Relaxed structures: Li6YLuAs4

Biaxial strain was applied to Li6YLuAs4 in the (100) plane. Positive strain is tensile. Indices refer to the conventional cell of the ordered crystal (C2/m). On the hexagonal axes of the simpler crystal in which Lu and Y aren't told apart, (100) is of the type {0001}. The atoms and the rest of the lattice relaxed, so that the only stress is the imposed one.

Li6YLuAs4 (C2/m), +1% biaxial strain in the (100) plane, relaxed in HSE06:
{"group": "C2/m", "cell": {"a": 15.277, "b": 4.239, "c": 7.341, "beta": 118.71}, "sites": [["As", "4i", 0.1242, 0.5, 0.9597], ["As", "4i", 0.1246, 0, 0.4558], ["Li", "4i", 0.1756, 0.5, 0.3427], ["Li", "4i", 0.1759, 0, 0.8423], ["Li", "4i", 0.2481, 0, 0.2497], ["Lu", "2a", 0, 0, 0], ["Y", "2d", 0, 0.5, 0.5]]}

Li6YLuAs4 (C2/m), +1% biaxial strain in the (100) plane, relaxed in PBEsol:
{"group": "C2/m", "cell": {"a": 15.106, "b": 4.215, "c": 7.293, "beta": 118.86}, "sites": [["As", "4i", 0.1232, 0.5, 0.9592], ["As", "4i", 0.1239, 0, 0.4544], ["Li", "4i", 0.1742, 0.5, 0.3412], ["Li", "4i", 0.1744, 0, 0.8407], ["Li", "4i", 0.248, 0, 0.2497], ["Lu", "2a", 0, 0, 0], ["Y", "2d", 0, 0.5, 0.5]]}

Li6YLuAs4 (C2/m), +1% biaxial strain in the (100) plane, relaxed in r2SCAN:
{"group": "C2/m", "cell": {"a": 15.291, "b": 4.244, "c": 7.346, "beta": 118.71}, "sites": [["As", "4i", 0.1237, 0.5, 0.2875], ["As", "4i", 0.1244, 0, 0.794], ["Li", "4i", 0.1753, 0.5, 0.0082], ["Li", "4i", 0.1757, 0, 0.5095], ["Li", "4i", 0.2475, 0, 0.2454], ["Lu", "2a", 0, 0, 0], ["Y", "2d", 0, 0.5, 0.5]]}

Li6YLuAs4 (C2/m), +2% biaxial strain in the (100) plane, relaxed in HSE06:
{"group": "C2/m", "cell": {"a": 15.273, "b": 4.281, "c": 7.413, "beta": 119.04}, "sites": [["As", "4i", 0.1237, 0.5, 0.9593], ["As", "4i", 0.1242, 0, 0.4553], ["Li", "4i", 0.1751, 0.5, 0.3421], ["Li", "4i", 0.1756, 0, 0.842], ["Li", "4i", 0.248, 0, 0.25], ["Lu", "2a", 0, 0, 0], ["Y", "2d", 0, 0.5, 0.5]]}

Li6YLuAs4 (C2/m), +2% biaxial strain in the (100) plane, relaxed in PBEsol:
{"group": "C2/m", "cell": {"a": 15.099, "b": 4.256, "c": 7.365, "beta": 119.19}, "sites": [["As", "4i", 0.1227, 0.5, 0.9587], ["As", "4i", 0.1234, 0, 0.4539], ["Li", "4i", 0.1736, 0.5, 0.3405], ["Li", "4i", 0.1741, 0, 0.8404], ["Li", "4i", 0.2479, 0, 0.2499], ["Lu", "2a", 0, 0, 0], ["Y", "2d", 0, 0.5, 0.5]]}

Li6YLuAs4 (C2/m), +2% biaxial strain in the (100) plane, relaxed in r2SCAN:
{"group": "C2/m", "cell": {"a": 15.287, "b": 4.286, "c": 7.419, "beta": 119.03}, "sites": [["As", "4i", 0.1233, 0, 0.7871], ["As", "4i", 0.124, 0.5, 0.2936], ["Li", "4i", 0.1748, 0, 0.5078], ["Li", "4i", 0.1755, 0.5, 0.0091], ["Li", "4i", 0.2474, 0.5, 0.7449], ["Lu", "2d", 0, 0.5, 0.5], ["Y", "2a", 0, 0, 0]]}

Li6YLuAs4 (C2/m), +3% biaxial strain in the (100) plane, relaxed in HSE06:
{"group": "C2/m", "cell": {"a": 15.27, "b": 4.323, "c": 7.486, "beta": 119.36}, "sites": [["As", "4i", 0.1233, 0.5, 0.9588], ["As", "4i", 0.1238, 0, 0.4549], ["Li", "4i", 0.1746, 0.5, 0.3415], ["Li", "4i", 0.1754, 0, 0.8419], ["Li", "4i", 0.248, 0, 0.2502], ["Lu", "2a", 0, 0, 0], ["Y", "2d", 0, 0.5, 0.5]]}

Li6YLuAs4 (C2/m), +3% biaxial strain in the (100) plane, relaxed in PBEsol:
{"group": "C2/m", "cell": {"a": 15.092, "b": 4.298, "c": 7.437, "beta": 119.52}, "sites": [["As", "4i", 0.1222, 0.5, 0.9581], ["As", "4i", 0.1229, 0, 0.4534], ["Li", "4i", 0.1729, 0.5, 0.3398], ["Li", "4i", 0.1737, 0, 0.8401], ["Li", "4i", 0.2478, 0, 0.2502], ["Lu", "2a", 0, 0, 0], ["Y", "2d", 0, 0.5, 0.5]]}

Li6YLuAs4 (C2/m), +3% biaxial strain in the (100) plane, relaxed in r2SCAN:
{"group": "C2/m", "cell": {"a": 15.285, "b": 4.328, "c": 7.491, "beta": 119.34}, "sites": [["As", "4i", 0.1228, 0.5, 0.2865], ["As", "4i", 0.1235, 0, 0.7932], ["Li", "4i", 0.1743, 0.5, 0.0074], ["Li", "4i", 0.1753, 0, 0.5088], ["Li", "4i", 0.2473, 0, 0.2443], ["Lu", "2a", 0, 0, 0], ["Y", "2d", 0, 0.5, 0.5]]}

Li6YLuAs4 (C2/m), +3% biaxial strain in the (100) plane, other dimensions held, relaxed in HSE06:
{"group": "C2/m", "cell": {"a": 15.387, "b": 4.323, "c": 7.486, "beta": 119.11}, "sites": [["As", "4i", 0.1232, 0.5, 0.9588], ["As", "4i", 0.1237, 0, 0.4548], ["Li", "4i", 0.1747, 0.5, 0.3417], ["Li", "4i", 0.1754, 0, 0.8419], ["Li", "4i", 0.2478, 0, 0.2501], ["Lu", "2a", 0, 0, 0], ["Y", "2d", 0, 0.5, 0.5]]}

Li6YLuAs4 (C2/m), +3% biaxial strain in the (100) plane, other dimensions held, relaxed in PBEsol:
{"group": "C2/m", "cell": {"a": 15.219, "b": 4.298, "c": 7.437, "beta": 119.24}, "sites": [["As", "4i", 0.1221, 0.5, 0.958], ["As", "4i", 0.1228, 0, 0.4533], ["Li", "4i", 0.1732, 0.5, 0.3401], ["Li", "4i", 0.1739, 0, 0.8403], ["Li", "4i", 0.2477, 0, 0.2501], ["Lu", "2a", 0, 0, 0], ["Y", "2d", 0, 0.5, 0.5]]}

Li6YLuAs4 (C2/m), +3% biaxial strain in the (100) plane, other dimensions held, relaxed in r2SCAN:
{"group": "C2/m", "cell": {"a": 15.4, "b": 4.328, "c": 7.491, "beta": 119.11}, "sites": [["As", "4i", 0.1227, 0.5, 0.9589], ["As", "4i", 0.1234, 0, 0.4537], ["Li", "4i", 0.1743, 0.5, 0.3413], ["Li", "4i", 0.1753, 0, 0.8417], ["Li", "4i", 0.2472, 0, 0.2501], ["Lu", "2a", 0, 0, 0], ["Y", "2d", 0, 0.5, 0.5]]}
